Relaxed point defects in La2HfTe5 (Pnma)

Each is one defect in a periodic cell, named by the atoms that it adds and removes. Nearby atoms may have rearranged, and its site needn't be the most stable one. Unless it was free, the lattice is the bulk crystal's, which may come from another functional.

Te in place of one La atom (Hf8La15Te41, charge -2, atomic moments summing to 0.6 μB), relaxed in r2SCAN+rVV10:
64
Lattice="0 9.1604 -8.2825 0 9.1604 8.2825 12.8568 0 0" pbc="T T T"
La 2.243 9.158 -7.823
Te 5.479 9.505 -6.846
Te 11.91 9.543 -5.665
Te 2.683 6.874 -5.471
Te 2.461 11.413 -5.314
Hf 12.719 6.936 -4.819
Te 6.332 6.911 -4.639
La 8.683 9.109 -4.641
Te 6.572 11.36 -3.704
La 4.256 4.619 -3.607
La 4.164 9.158 -3.592
Hf 0.116 11.474 -3.525
La 4.378 13.57 -3.501
Te 10.406 6.874 -2.99
Te 10.177 11.439 -2.889
Te 0.925 4.949 -2.736
Te 0.887 8.823 -2.711
Te 0.932 14.092 -2.697
Te 7.373 4.912 -1.497
Te 7.417 8.784 -1.494
Te 7.346 14.089 -1.523
Te 3.745 2.242 -1.364
Te 3.995 6.859 -1.175
Te 3.757 11.348 -1.204
Te 4.006 16.075 -1.238
Hf 6.547 2.271 -0.655
Hf 6.559 11.418 -0.67
La 10.687 13.739 -0.578
Te 0.053 2.295 -0.492
La 10.627 4.58 -0.46
La 10.743 9.208 -0.492
Te 0.107 11.498 -0.448
Te 12.802 6.86 0.34
La 2.236 4.583 0.362
La 2.273 13.776 0.369
Te 12.801 16.047 0.411
Hf 6.345 6.846 0.594
Hf 6.33 16.048 0.594
Te 8.907 11.531 1.094
Te 8.878 2.279 1.171
Te 9.141 6.868 1.289
Te 9.127 16.021 1.275
Te 5.554 4.182 1.451
Te 5.822 9.509 1.496
Te 5.544 13.403 1.459
Te 2.241 9.005 1.874
Te 11.925 4.331 2.67
Te 11.638 9.607 2.687
Te 11.775 13.473 2.679
Te 2.7 6.308 2.944
Te 2.268 11.723 2.972
Hf 0.015 7.071 3.35
La 8.668 4.618 3.619
Te 6.299 6.833 3.645
La 8.528 9.17 3.584
La 8.573 13.752 3.606
La 4.051 9.151 4.381
Te 6.428 11.432 4.602
Hf 12.818 11.512 4.755
Te 10.476 6.906 5.221
Te 0.928 8.892 5.538
Te 10.054 11.484 5.475
Te 7.431 8.799 6.806
La 10.62 9.168 7.753

Te in place of one Hf atom (Hf7La16Te41, charge +2), relaxed in r2SCAN+rVV10:
64
Lattice="0 9.1604 -8.2825 0 9.1604 8.2825 12.8568 0 0" pbc="T T T"
La 2.204 9.123 -7.77
Te 5.52 9.517 -6.802
Te 11.994 9.353 -5.774
Te 2.712 6.871 -5.388
Te 2.616 11.448 -5.401
Hf 12.781 6.839 -4.694
La 8.606 9.143 -4.679
Te 6.343 6.873 -4.622
Te 0.08 11.449 -3.95
Te 6.524 11.45 -3.671
La 4.259 4.565 -3.594
La 4.254 9.161 -3.602
La 4.253 13.736 -3.604
Te 10.364 6.856 -3.027
Te 10.156 11.449 -2.88
Te 0.918 4.957 -2.622
Te 0.908 8.844 -2.574
Te 0.908 14.053 -2.57
Te 7.306 4.933 -1.489
Te 7.309 8.809 -1.486
Te 7.312 14.09 -1.484
Te 3.72 2.288 -1.278
Te 3.678 11.449 -1.3
Te 3.952 6.879 -1.148
Te 3.951 16.019 -1.148
Hf 6.536 2.29 -0.621
La 10.622 4.582 -0.596
Hf 6.499 11.45 -0.628
Te 0.061 2.289 -0.483
La 10.609 9.175 -0.543
La 10.612 13.722 -0.543
Te 12.855 11.446 -0.054
La 2.205 4.613 0.513
Te 12.753 6.926 0.459
Te 12.753 15.971 0.46
Hf 6.31 6.86 0.624
La 2.244 9.151 0.558
La 2.245 13.746 0.559
Hf 6.311 16.036 0.625
Te 8.916 2.29 1.138
Te 8.885 11.449 1.133
Te 9.117 6.872 1.262
Te 9.119 16.026 1.259
Te 5.519 4.22 1.481
Te 5.536 9.512 1.486
Te 5.538 13.383 1.488
Te 11.993 4.384 2.504
Te 11.987 9.531 2.748
Te 11.989 13.363 2.745
Te 2.712 6.868 2.895
Te 2.507 11.45 3.061
La 8.606 4.596 3.606
Hf 12.782 6.894 3.592
La 8.578 9.146 3.603
La 8.581 13.753 3.602
Te 6.343 6.863 3.66
Te 6.525 11.451 4.626
La 4.262 9.173 4.688
Hf 0.144 11.448 4.819
Te 10.363 6.884 5.257
Te 10.156 11.448 5.365
Te 0.921 8.781 5.66
Te 7.31 8.806 6.797
La 10.625 9.158 7.689

Te in place of one Hf atom (Hf7La16Te41, charge -2), loosely relaxed in r2SCAN+rVV10:
64
Lattice="0 9.1604 -8.2825 0 9.1604 8.2825 12.8568 0 0" pbc="T T T"
La 2.218 9.139 -7.838
Te 5.464 9.498 -6.851
Te 11.772 9.432 -5.613
Te 2.697 6.822 -5.524
Te 2.466 11.448 -5.5
Hf 12.74 6.869 -4.808
Te 6.326 6.864 -4.595
La 8.691 9.14 -4.575
Te 6.448 11.449 -3.802
La 4.19 4.534 -3.723
La 4.189 9.184 -3.746
La 4.187 13.713 -3.747
Te 0.584 11.449 -3.073
Te 10.466 6.863 -2.924
Te 0.98 4.903 -2.707
Te 1.097 8.611 -2.689
Te 1.093 14.287 -2.689
Te 9.747 11.449 -2.51
Te 7.377 8.715 -1.472
Te 7.382 14.184 -1.467
Te 3.741 2.288 -1.355
Te 7.402 4.921 -1.435
Te 3.878 11.45 -1.345
Te 4.048 6.823 -1.228
Te 4.048 16.075 -1.227
Hf 6.76 11.449 -0.77
Hf 6.537 2.289 -0.635
Te 0.068 2.289 -0.453
La 10.629 4.583 -0.416
La 10.552 9.193 -0.402
La 10.557 13.705 -0.403
Te 0.047 11.447 -0.257
La 2.218 4.598 0.446
La 2.317 9.122 0.364
La 2.316 13.776 0.365
Te 12.79 6.925 0.451
Te 12.79 15.975 0.452
Hf 6.318 6.876 0.641
Hf 6.319 16.023 0.641
Te 8.844 2.289 1.205
Te 8.858 11.45 1.299
Te 5.466 4.24 1.432
Te 9.094 6.887 1.361
Te 5.539 9.538 1.411
Te 5.539 13.359 1.41
Te 9.097 16.009 1.361
Te 11.774 4.306 2.671
Te 11.836 9.502 2.731
Te 11.836 13.398 2.73
Te 2.696 6.916 2.759
Te 2.405 11.449 2.912
Hf 12.739 6.871 3.474
La 8.691 4.597 3.708
Te 6.326 6.873 3.687
La 8.641 9.125 3.729
La 8.642 13.773 3.729
La 4.19 9.204 4.558
Te 6.512 11.45 4.614
Hf 0.087 11.45 4.79
Te 10.465 6.874 5.358
Te 10.154 11.449 5.515
Te 0.98 8.836 5.575
Te 7.402 8.818 6.847
La 10.628 9.155 7.866

Te in place of one Hf atom (Hf7La16Te41, charge +1, atomic moments summing to 0.6 μB), relaxed in r2SCAN+rVV10:
64
Lattice="0 9.1604 -8.2825 0 9.1604 8.2825 12.8568 0 0" pbc="T T T"
La 2.204 9.13 -7.773
Te 5.526 9.513 -6.797
Te 11.996 9.372 -5.744
Te 2.711 6.867 -5.409
Te 2.598 11.448 -5.384
Hf 12.779 6.826 -4.703
La 8.603 9.143 -4.67
Te 6.343 6.866 -4.618
Te 0.08 11.447 -3.859
Te 6.514 11.45 -3.666
La 4.247 4.556 -3.616
La 4.242 9.156 -3.601
La 4.241 13.741 -3.602
Te 10.372 6.866 -3.009
Te 10.136 11.45 -2.872
Te 0.935 4.931 -2.638
Te 0.907 8.78 -2.579
Te 0.906 14.116 -2.582
Te 7.315 4.931 -1.482
Te 7.317 8.809 -1.484
Te 7.317 14.09 -1.483
Te 3.732 2.288 -1.279
Te 3.687 11.448 -1.302
Te 3.961 6.869 -1.156
Te 3.962 16.03 -1.156
Hf 6.543 2.289 -0.622
La 10.623 4.58 -0.579
Hf 6.512 11.449 -0.631
Te 0.064 2.289 -0.492
La 10.639 9.18 -0.522
La 10.638 13.719 -0.521
Te 0.035 11.45 -0.14
La 2.205 4.606 0.509
Te 12.752 6.891 0.476
La 2.227 9.145 0.539
La 2.228 13.754 0.535
Te 12.751 16.007 0.477
Hf 6.311 6.867 0.628
Hf 6.312 16.03 0.628
Te 8.917 2.288 1.147
Te 8.884 11.447 1.141
Te 9.116 6.872 1.268
Te 9.117 16.028 1.269
Te 5.526 4.225 1.486
Te 5.525 9.514 1.483
Te 5.524 13.383 1.483
Te 11.999 4.365 2.538
Te 11.953 9.518 2.711
Te 11.954 13.38 2.709
Te 2.71 6.868 2.872
Te 2.476 11.45 3.028
La 8.606 4.598 3.614
Hf 12.78 6.912 3.58
La 8.603 9.142 3.615
La 8.604 13.755 3.615
Te 6.344 6.87 3.664
Te 6.525 11.449 4.62
La 4.248 9.181 4.665
Hf 0.12 11.449 4.795
Te 10.373 6.872 5.274
Te 10.149 11.448 5.394
Te 0.937 8.809 5.644
Te 7.315 8.807 6.8
La 10.623 9.159 7.703

Te in place of one Hf atom (Hf7La16Te41, charge -1, atomic moments summing to 0.6 μB), loosely relaxed in r2SCAN+rVV10:
64
Lattice="0 9.1604 -8.2825 0 9.1604 8.2825 12.8568 0 0" pbc="T T T"
La 2.2 9.132 -7.803
Te 5.485 9.507 -6.822
Te 11.887 9.425 -5.662
Te 2.713 6.843 -5.485
Te 2.548 11.447 -5.413
Hf 12.772 6.84 -4.774
Te 6.354 6.858 -4.601
La 8.691 9.148 -4.612
La 4.212 4.542 -3.679
La 4.232 9.156 -3.673
Te 6.516 11.449 -3.688
La 4.232 13.742 -3.672
Te 0.265 11.449 -3.484
Te 10.446 6.891 -2.943
Te 10.116 11.45 -2.772
Te 0.973 4.912 -2.682
Te 1.047 8.675 -2.671
Te 1.045 14.222 -2.666
Te 7.351 8.796 -1.458
Te 7.353 14.103 -1.456
Te 7.373 4.931 -1.442
Te 3.732 11.448 -1.355
Te 3.742 2.289 -1.312
Te 4.009 6.845 -1.19
Te 4.008 16.051 -1.19
Hf 6.545 11.45 -0.65
Hf 6.545 2.29 -0.624
Te 0.073 2.289 -0.469
La 10.636 4.585 -0.482
La 10.595 9.21 -0.424
La 10.597 13.689 -0.425
Te 0.064 11.449 -0.298
La 2.234 9.142 0.437
La 2.236 13.754 0.44
La 2.201 4.606 0.482
Te 12.767 6.909 0.462
Te 12.767 15.988 0.462
Hf 6.318 6.875 0.647
Hf 6.317 16.023 0.647
Te 8.88 2.289 1.187
Te 8.831 11.451 1.226
Te 9.113 6.885 1.332
Te 9.111 16.011 1.332
Te 5.486 4.231 1.462
Te 5.469 9.519 1.45
Te 5.469 13.379 1.45
Te 11.884 4.313 2.62
Te 11.873 9.504 2.723
Te 11.871 13.395 2.723
Te 2.714 6.896 2.796
Te 2.424 11.447 2.964
Hf 12.773 6.898 3.509
La 8.69 4.591 3.672
Te 6.353 6.879 3.681
La 8.656 9.124 3.704
La 8.656 13.775 3.706
La 4.214 9.197 4.605
Te 6.529 11.45 4.617
Hf 0.104 11.45 4.792
Te 10.446 6.848 5.339
Te 10.158 11.449 5.481
Te 0.974 8.827 5.601
Te 7.372 8.808 6.839
La 10.635 9.153 7.802

La in place of one Te atom (Hf8La17Te39, charge +1), loosely relaxed in r2SCAN+rVV10:
64
Lattice="0 9.1604 -8.2825 0 9.1604 8.2825 12.8568 0 0" pbc="T T T"
La 1.926 9.076 -7.809
La 5.584 10.225 -6.65
Te 12.051 9.45 -5.649
Te 2.739 6.924 -5.465
Te 2.588 11.373 -5.34
Te 6.271 7.361 -4.973
Hf 12.821 6.772 -4.778
La 8.947 9.082 -4.559
Te 6.512 11.35 -3.758
La 4.236 4.595 -3.647
La 4.254 13.737 -3.573
Hf 0.155 11.427 -3.517
La 4.056 9.122 -3.392
Te 10.498 6.77 -2.96
Te 10.206 11.468 -2.85
Te 1.066 4.861 -2.698
Te 0.971 14.049 -2.687
Te 0.867 8.782 -2.615
Te 7.31 5.213 -1.697
Te 7.354 8.814 -1.491
Te 7.31 13.994 -1.548
Te 3.719 11.478 -1.235
Te 3.898 2.176 -1.102
Te 3.948 6.818 -1.105
Te 3.888 16.011 -1.119
Hf 6.783 2.573 -0.931
Hf 6.517 11.391 -0.603
Te 0.027 2.33 -0.489
La 10.584 4.536 -0.459
La 10.696 9.157 -0.495
Te 0.101 11.447 -0.454
La 10.629 13.669 -0.487
La 2.218 4.555 0.515
Te 12.773 6.809 0.481
La 2.189 9.129 0.549
La 2.22 13.754 0.534
Hf 6.327 15.83 0.457
Te 12.717 15.899 0.475
Hf 6.343 6.943 0.609
Te 8.88 11.429 1.142
Te 8.803 2.191 1.191
Te 9.122 15.968 1.234
Te 9.133 6.859 1.284
Te 5.643 4.269 1.405
Te 5.482 9.504 1.477
Te 5.516 13.354 1.536
Te 11.933 4.176 2.672
Te 11.908 9.467 2.667
Te 11.843 13.34 2.718
Te 2.699 6.844 2.88
Te 2.434 11.422 3.039
Hf 12.73 6.817 3.519
La 8.616 4.586 3.6
La 8.675 9.161 3.56
La 8.593 13.805 3.574
Te 6.366 6.907 3.715
Te 6.504 11.439 4.479
La 4.224 9.168 4.705
Hf 0.053 11.435 4.777
Te 10.355 6.852 5.303
Te 10.049 11.441 5.472
Te 0.856 8.799 5.626
Te 7.058 8.907 7.116
La 10.661 9.115 7.755

La in place of one Te atom (Hf8La17Te39, charge +3), loosely relaxed in r2SCAN+rVV10:
64
Lattice="0 9.1604 -8.2825 0 9.1604 8.2825 12.8568 0 0" pbc="T T T"
La 1.843 9.1 -7.79
La 5.564 10.206 -6.662
Te 12.035 9.47 -5.634
Te 2.711 6.962 -5.417
Te 2.613 11.351 -5.31
Te 6.245 7.386 -5.01
Hf 12.788 6.794 -4.743
La 8.932 9.109 -4.548
Te 6.509 11.356 -3.77
La 4.249 4.601 -3.618
La 4.265 13.758 -3.562
Hf 0.171 11.435 -3.509
La 4.09 9.123 -3.321
Te 10.459 6.783 -2.965
Te 10.219 11.481 -2.858
Te 1.035 4.872 -2.665
Te 1.01 14.064 -2.671
Te 0.849 8.784 -2.589
Te 7.254 5.193 -1.727
Te 7.351 13.959 -1.565
Te 7.327 8.8 -1.504
Te 3.729 11.526 -1.2
Te 3.883 2.176 -1.096
Te 3.931 6.813 -1.083
Te 3.918 16.121 -0.981
Hf 6.763 2.56 -0.925
Hf 6.53 11.361 -0.593
Te 0.017 2.328 -0.494
La 10.611 4.554 -0.49
La 10.734 9.163 -0.507
Te 0.113 11.46 -0.458
La 10.646 13.672 -0.504
Hf 6.438 15.747 0.438
Te 12.775 6.812 0.496
Te 12.684 15.931 0.476
La 2.198 4.561 0.557
Hf 6.331 6.936 0.614
La 2.169 9.14 0.589
La 2.173 13.751 0.602
Te 8.905 11.425 1.135
Te 8.796 2.214 1.182
Te 9.129 6.858 1.245
Te 9.173 15.982 1.263
Te 5.633 4.274 1.428
Te 5.49 9.496 1.485
Te 5.552 13.348 1.563
Te 11.973 4.177 2.673
Te 11.951 9.473 2.66
Te 11.937 13.346 2.687
Te 2.715 6.852 2.893
Te 2.472 11.433 3.069
Hf 12.748 6.82 3.535
La 8.689 9.157 3.539
La 8.631 4.593 3.591
La 8.599 13.781 3.561
Te 6.384 6.91 3.728
Te 6.52 11.413 4.491
La 4.234 9.165 4.718
Hf 0.084 11.43 4.776
Te 10.357 6.858 5.29
Te 10.079 11.463 5.431
Te 0.862 8.794 5.638
Te 7.098 8.889 7.118
La 10.602 9.135 7.732

La in place of one Te atom (Hf8La17Te39, charge +5), loosely relaxed in r2SCAN+rVV10:
64
Lattice="0 9.1604 -8.2825 0 9.1604 8.2825 12.8568 0 0" pbc="T T T"
La 1.879 9.045 -7.753
La 5.61 10.425 -6.673
Te 12.05 9.454 -5.621
Te 2.7 6.881 -5.337
Te 2.669 11.314 -5.302
Te 6.179 7.653 -5.227
Hf 12.758 6.772 -4.718
La 8.966 9.114 -4.566
Te 6.456 11.392 -3.76
La 4.152 4.494 -3.551
Hf 0.165 11.412 -3.499
La 4.212 13.784 -3.441
La 4.052 9.076 -3.223
Te 10.393 6.773 -2.97
Te 10.215 11.486 -2.876
Te 0.882 4.844 -2.6
Te 0.833 8.763 -2.572
Te 0.953 14.043 -2.632
Te 7.112 5.315 -1.955
Te 7.28 8.852 -1.554
Te 7.356 13.974 -1.605
Te 3.708 11.504 -1.158
Te 3.986 2.206 -1.085
Hf 7.065 2.702 -1.144
Te 3.879 6.772 -1.043
Te 3.884 16.089 -0.988
Hf 6.514 11.414 -0.579
Te 0.078 2.243 -0.495
La 10.816 4.571 -0.524
La 10.726 9.154 -0.516
La 10.667 13.662 -0.519
Te 0.103 11.436 -0.442
Hf 6.42 15.727 0.359
Te 12.798 6.847 0.54
Hf 6.341 7.021 0.546
Te 12.694 15.906 0.518
La 2.164 4.531 0.603
La 2.151 9.14 0.648
La 2.149 13.72 0.648
Te 8.895 2.21 1.121
Te 8.897 11.404 1.108
Te 9.13 6.82 1.161
Te 9.155 15.953 1.25
Te 5.893 4.303 1.267
Te 5.486 9.526 1.493
Te 5.54 13.395 1.612
Te 12.026 4.157 2.659
Te 11.896 9.46 2.69
Te 11.895 13.313 2.7
Te 2.713 6.811 2.927
Te 2.428 11.388 3.128
La 8.624 4.57 3.522
La 8.659 9.1 3.497
La 8.611 13.71 3.495
Hf 12.731 6.809 3.563
Te 6.334 6.85 3.661
Te 6.474 11.368 4.393
La 4.216 9.113 4.738
Hf 0.02 11.392 4.779
Te 10.316 6.827 5.261
Te 9.943 11.451 5.501
Te 0.818 8.763 5.667
Te 7.077 8.93 7.101
La 10.642 9.069 7.71

La in place of one Te atom (Hf8La17Te39, charge -1), loosely relaxed in r2SCAN+rVV10:
64
Lattice="0 9.1604 -8.2825 0 9.1604 8.2825 12.8568 0 0" pbc="T T T"
La 2.117 9.144 -7.736
Te 5.628 9.513 -6.606
Te 12.015 9.47 -5.664
Te 2.674 6.745 -5.51
Te 2.558 11.449 -5.276
Hf 12.755 6.808 -4.802
La 8.768 8.888 -4.753
Te 6.376 6.726 -4.564
La 6.374 11.45 -3.995
La 4.188 4.469 -3.636
La 4.115 8.853 -3.57
Hf 0.118 11.45 -3.567
La 4.113 14.046 -3.575
Te 10.108 11.451 -3.002
Te 10.45 6.791 -2.941
Te 0.98 4.89 -2.68
Te 0.916 8.785 -2.717
Te 0.915 14.115 -2.716
Te 7.215 9.073 -1.764
Te 7.217 13.826 -1.763
Te 3.906 11.45 -1.607
Te 7.348 4.926 -1.389
Te 3.775 2.29 -1.155
Te 3.974 6.717 -1.103
Te 3.974 16.182 -1.105
La 10.617 9.233 -0.629
Te 0.103 11.449 -0.55
La 10.626 13.673 -0.633
Te 0.043 2.289 -0.481
Hf 6.575 2.29 -0.539
La 10.574 4.577 -0.433
Hf 6.505 11.45 -0.371
Te 12.738 6.931 0.438
La 2.268 9.172 0.356
La 2.267 13.729 0.357
Te 12.742 15.973 0.439
La 2.11 4.595 0.548
Hf 6.281 6.84 0.697
Hf 6.281 16.059 0.697
Te 9.073 7.079 1.189
Te 8.934 11.455 1.177
Te 9.073 15.821 1.186
Te 8.879 2.29 1.314
Te 5.391 9.485 1.453
Te 5.391 13.414 1.454
Te 5.632 4.227 1.677
Te 12.019 4.271 2.616
Te 11.898 13.365 2.649
Te 11.895 9.536 2.651
Te 2.674 6.995 2.769
Te 2.395 11.45 2.903
La 8.767 4.85 3.531
Hf 12.756 6.933 3.48
Te 6.376 7.014 3.717
La 8.708 9.209 3.656
La 8.71 13.694 3.659
La 4.189 9.27 4.647
Te 6.525 11.451 4.629
Hf 0.096 11.45 4.763
Te 10.451 6.951 5.339
Te 10.168 11.45 5.508
Te 0.979 8.85 5.604
Te 7.347 8.815 6.894
La 10.575 9.163 7.85

La in place of one Te atom (Hf8La17Te39, charge +2, atomic moments summing to 0.4 μB), loosely relaxed in r2SCAN+rVV10:
64
Lattice="0 9.1604 -8.2825 0 9.1604 8.2825 12.8568 0 0" pbc="T T T"
La 1.942 9.071 -7.792
La 5.566 10.222 -6.66
Te 12.045 9.458 -5.652
Te 2.719 6.909 -5.437
Te 2.592 11.368 -5.322
Te 6.26 7.38 -4.99
Hf 12.798 6.78 -4.768
La 8.942 9.091 -4.561
Te 6.511 11.35 -3.761
La 4.237 4.588 -3.629
La 4.253 13.741 -3.577
Hf 0.156 11.428 -3.52
La 4.062 9.114 -3.375
Te 10.479 6.776 -2.965
Te 10.207 11.471 -2.857
Te 1.029 4.866 -2.678
Te 0.974 14.052 -2.682
Te 0.85 8.781 -2.607
Te 7.279 5.202 -1.721
Te 7.318 13.989 -1.551
Te 7.347 8.81 -1.5
Te 3.719 11.491 -1.225
Te 3.892 2.184 -1.115
Te 3.935 6.816 -1.097
Te 3.896 16.024 -1.101
Hf 6.778 2.569 -0.929
Hf 6.521 11.384 -0.607
Te 0.038 2.312 -0.489
La 10.617 4.538 -0.482
La 10.714 9.157 -0.506
Te 0.104 11.451 -0.459
La 10.637 13.672 -0.502
La 2.207 4.552 0.536
Te 12.773 6.81 0.488
Hf 6.347 15.817 0.453
Te 12.705 15.915 0.473
Hf 6.335 6.944 0.604
La 2.172 9.131 0.569
La 2.196 13.749 0.563
Te 8.889 11.423 1.133
Te 8.802 2.208 1.185
Te 9.133 15.97 1.234
Te 9.13 6.851 1.257
Te 5.642 4.277 1.413
Te 5.481 9.502 1.473
Te 5.529 13.36 1.543
Te 11.952 4.175 2.667
Te 11.923 9.47 2.662
Te 11.879 13.336 2.7
Te 2.702 6.846 2.882
Te 2.447 11.425 3.057
Hf 12.735 6.818 3.526
La 8.617 4.589 3.601
La 8.681 9.156 3.553
La 8.596 13.793 3.562
Te 6.372 6.91 3.712
Te 6.514 11.423 4.486
La 4.225 9.161 4.707
Hf 0.061 11.428 4.777
Te 10.351 6.856 5.294
Te 10.056 11.449 5.457
Te 0.853 8.791 5.634
Te 7.077 8.904 7.104
La 10.637 9.123 7.746

La in place of one Te atom (Hf8La17Te39, charge +4, atomic moments summing to 0.6 μB), loosely relaxed in r2SCAN+rVV10:
64
Lattice="0 9.1604 -8.2825 0 9.1604 8.2825 12.8568 0 0" pbc="T T T"
La 1.846 9.07 -7.784
La 5.588 10.28 -6.687
Te 12.042 9.466 -5.636
Te 2.708 6.929 -5.376
Te 2.641 11.315 -5.311
Te 6.228 7.464 -5.086
Hf 12.769 6.788 -4.737
La 8.953 9.116 -4.559
Te 6.495 11.342 -3.776
La 4.223 4.554 -3.584
Hf 0.172 11.433 -3.511
La 4.266 13.761 -3.548
La 4.067 9.089 -3.257
Te 10.425 6.79 -2.975
Te 10.219 11.493 -2.879
Te 1.008 14.058 -2.671
Te 0.954 4.865 -2.637
Te 0.841 8.782 -2.585
Te 7.201 5.216 -1.797
Te 7.343 13.945 -1.593
Te 7.294 8.799 -1.53
Te 3.716 11.521 -1.198
Te 3.898 2.183 -1.091
Te 3.899 6.792 -1.065
Hf 6.821 2.585 -0.971
Te 3.904 16.111 -0.986
Hf 6.517 11.358 -0.596
Te 0.037 2.291 -0.5
La 10.694 4.563 -0.527
La 10.725 9.165 -0.519
Te 0.104 11.46 -0.459
La 10.645 13.674 -0.518
Hf 6.419 15.705 0.394
Te 12.777 6.831 0.51
Te 12.679 15.921 0.485
La 2.172 4.55 0.581
Hf 6.326 6.96 0.593
La 2.149 9.148 0.618
La 2.161 13.742 0.614
Te 8.896 11.422 1.113
Te 8.839 2.212 1.152
Te 9.125 6.837 1.199
Te 9.152 15.979 1.238
Te 5.695 4.289 1.402
Te 5.475 9.508 1.48
Te 5.542 13.344 1.581
Te 12.003 4.17 2.656
Te 11.942 9.472 2.655
Te 11.91 13.341 2.684
Te 2.719 6.843 2.902
Te 2.46 11.428 3.093
La 8.62 4.587 3.548
Hf 12.744 6.819 3.541
La 8.692 9.141 3.507
La 8.598 13.761 3.539
Te 6.375 6.906 3.706
Te 6.507 11.396 4.46
La 4.23 9.149 4.723
Hf 0.059 11.418 4.769
Te 10.338 6.844 5.265
Te 10.047 11.451 5.438
Te 0.839 8.783 5.642
Te 7.089 8.881 7.089
La 10.617 9.111 7.705

Hf in place of one Te atom (Hf9La16Te39, charge +2), loosely relaxed in r2SCAN+rVV10:
64
Lattice="0 9.1604 -8.2825 0 9.1604 8.2825 12.8568 0 0" pbc="T T T"
La 2.107 9.043 -7.707
Hf 5.738 10.358 -6.846
Te 12.071 9.443 -5.647
Te 2.736 6.825 -5.357
Te 6.216 7.782 -5.252
Te 2.621 11.399 -5.338
Hf 12.79 6.769 -4.739
La 8.953 9.144 -4.628
Te 6.456 11.34 -4.105
La 4.277 13.711 -3.566
La 4.18 4.492 -3.516
La 4.063 9.191 -3.462
Hf 0.131 11.411 -3.526
Te 10.426 6.78 -2.978
Te 10.185 11.476 -2.841
Te 0.916 14.024 -2.662
Te 0.938 4.846 -2.62
Te 0.847 8.777 -2.601
Te 7.136 5.286 -1.861
Te 7.241 13.935 -1.562
Te 7.275 8.934 -1.51
Te 3.757 11.483 -1.202
Te 3.897 6.859 -1.106
Te 3.84 15.931 -1.142
Te 3.956 2.112 -0.943
Hf 6.836 2.644 -0.929
Te 0.105 2.256 -0.457
La 10.742 4.521 -0.527
La 10.7 9.146 -0.521
Te 0.108 11.426 -0.45
La 10.679 13.682 -0.52
Hf 6.502 11.44 -0.401
Hf 6.246 15.921 0.418
Te 12.776 6.824 0.515
Te 12.755 15.91 0.515
La 2.212 4.556 0.559
Hf 6.313 6.97 0.559
La 2.174 9.124 0.587
La 2.199 13.716 0.603
Te 8.808 2.168 1.163
Te 9.108 6.807 1.183
Te 8.942 11.423 1.168
Te 9.094 15.93 1.184
Te 5.654 4.244 1.359
Te 5.473 9.498 1.554
Te 5.542 13.465 1.684
Te 11.943 4.163 2.654
Te 11.927 9.449 2.678
Te 11.904 13.314 2.712
Te 2.701 6.829 2.914
Te 2.456 11.387 3.116
Hf 12.726 6.799 3.548
La 8.683 9.134 3.509
La 8.628 13.764 3.545
La 8.611 4.574 3.57
Te 6.372 6.888 3.702
Te 6.514 11.393 4.502
La 4.234 9.121 4.779
Hf 0.053 11.39 4.8
Te 10.313 6.854 5.286
Te 10.046 11.418 5.475
Te 0.833 8.757 5.681
Te 6.98 8.986 7.197
La 10.722 9.083 7.759

Hf in place of one Te atom (Hf9La16Te39, charge +4), relaxed in r2SCAN+rVV10:
64
Lattice="0 9.1604 -8.2825 0 9.1604 8.2825 12.8568 0 0" pbc="T T T"
La 2.092 9.016 -7.656
Te 5.832 8.13 -5.786
Te 11.97 9.434 -5.576
Te 2.54 11.372 -5.252
Te 2.682 6.786 -5.244
Hf 12.734 6.786 -4.658
La 8.803 9.124 -4.56
Te 6.404 11.334 -4.304
Hf 0.108 11.413 -3.481
La 4.243 13.714 -3.55
La 4.137 4.438 -3.45
La 4.087 9.182 -3.336
Te 10.374 6.794 -2.928
Te 10.158 11.452 -2.829
Te 0.914 14.029 -2.601
Te 0.864 4.826 -2.532
Te 0.841 8.784 -2.549
Te 7.067 5.427 -2.041
Te 7.299 13.77 -1.632
Te 7.171 9.056 -1.532
Hf 7.143 2.743 -1.201
Te 3.781 11.526 -1.182
Te 3.852 6.839 -1.082
Te 3.889 15.969 -1.087
Te 4.09 2.066 -0.921
La 10.889 4.558 -0.488
La 10.74 9.138 -0.521
La 10.677 13.661 -0.487
Te 0.159 2.197 -0.413
Te 0.106 11.438 -0.406
Hf 6.458 11.497 -0.145
Hf 6.459 15.794 0.203
Hf 6.312 7.039 0.499
La 2.244 4.534 0.613
Te 12.821 6.846 0.583
La 2.159 9.146 0.639
La 2.197 13.709 0.649
Te 12.755 15.912 0.588
Te 8.951 2.226 1.12
Te 9.104 6.837 1.133
Hf 6.102 1.418 1.154
Te 5.791 4.324 1.226
Te 8.979 11.368 1.21
Te 9.099 15.912 1.346
Te 5.367 9.468 1.605
Te 5.569 13.56 1.758
Te 11.955 4.17 2.688
Te 11.909 9.445 2.745
Te 11.922 13.305 2.76
Te 2.698 6.804 2.952
Te 2.433 11.376 3.185
La 8.622 4.552 3.511
Hf 12.727 6.792 3.61
La 8.689 9.066 3.568
La 8.695 13.632 3.593
Te 6.368 6.85 3.683
Te 6.47 11.359 4.369
La 4.234 9.074 4.78
Hf 0.034 11.36 4.843
Te 10.307 6.807 5.325
Te 9.975 11.412 5.577
Te 0.84 8.738 5.73
Te 7.184 8.954 7.07
La 10.717 9.04 7.802
